Tetragonal MnZnCu2Te4 from first principles

This crystal was modelled from MnCu3Te4 (P-43m; itself a constructed crystal) by replacing 33.3% of the Cu by Fe in an ordered pattern, then replacing Fe by Zn.

Structure relaxed by r2SCAN in the program VASP. Relaxed separately: PBEsol (VASP).

Computing times, on virtual CPUs of a shared Intel Xeon server
Method | k-points | One run
r2SCAN (VASP) | 6×4×4 | not given
r2SCAN (GPAW) | 6×4×4 | 9.9 min on 8 CPUs
PBEsol (VASP) | 6×4×4 | not given
HSE06 (VASP) | 3×2×2 | not given
PBEsol+DMFT (w2dynamics) | 6×6×6 | not given
One run is the wall time to compute the 16-atom cell from scratch, at fixed geometry with those k-points, plus any analysis of its bands, orbitals and charges, which differs between methods. DMFT's k-points and times are for primitive cells, which can have fewer atoms, and one run covers its bands and all the iterations of its loop.

r2SCAN tends to overstate a metal's moments. The formation energy's elemental references include antiferromagnetic fcc Mn. The density of states is a broadened average over interpolated bands, and can be 20% or more from the value at the Fermi level itself. Bulk MnZnCu2Te4 was computed with one antiparallel order, which can lower its symmetry. At its relaxed geometry under PBEsol, the parallel order ends about 45 meV per magnetic atom lower, so the moment, gap and stability given are not the ground state's.

The crystal is tetragonal (P-42m). Its 16-atom cell in extended XYZ format, in Å:
16
Lattice="-6.2427 0 0 0 -5.7616 -5.7616 0 -5.7616 5.7616" pbc="T T T"
Mn -3.121 -2.881 -2.881
Mn -3.121 -2.881 2.881
Zn 0 -2.881 -2.881
Zn 0 -2.881 2.881
Cu -3.121 -5.762 -2.881
Cu -3.121 -8.642 0
Cu -3.121 -5.762 2.881
Cu -3.121 -2.881 0
Te -4.708 -4.421 -4.421
Te -4.708 -1.34 -1.34
Te -1.535 -7.102 1.34
Te -1.535 -4.421 -1.34
Te -4.708 -4.421 1.34
Te -4.708 -7.102 -1.34
Te -1.535 -1.34 1.34
Te -1.535 -4.421 4.421

Property | Method and value
Formation energy (eV/atom) | r2SCAN gives −0.289, PBEsol gives −0.114
Volume per atom (Å³) | r2SCAN gives 25.90, PBEsol gives 24.33
Density of states within 0.4 eV of E_F (states/eV per atom) | r2SCAN gives 0.52, PBEsol gives 0.52

It has no band gap in r2SCAN, and the states at the Fermi level are mainly Te p and Cu d. Dynamical mean-field theory (PBEsol+DMFT in w2dynamics; U = 6 eV and J = 0.76 eV on Mn d; a static U of 2 eV on Te p) describes the paramagnet at 600 K. Such results depend on U and J, and some true Mott insulators stay metals. The paramagnet is a metal whose carriers scatter off the localised d electrons of Mn, so no mass enhancement is given. It has unscreened d moments of up to 3.8 μB.

At 0 K, the machine-learned potential PET-OMat-S finds no imaginary vibration in a supercell of 32 atoms.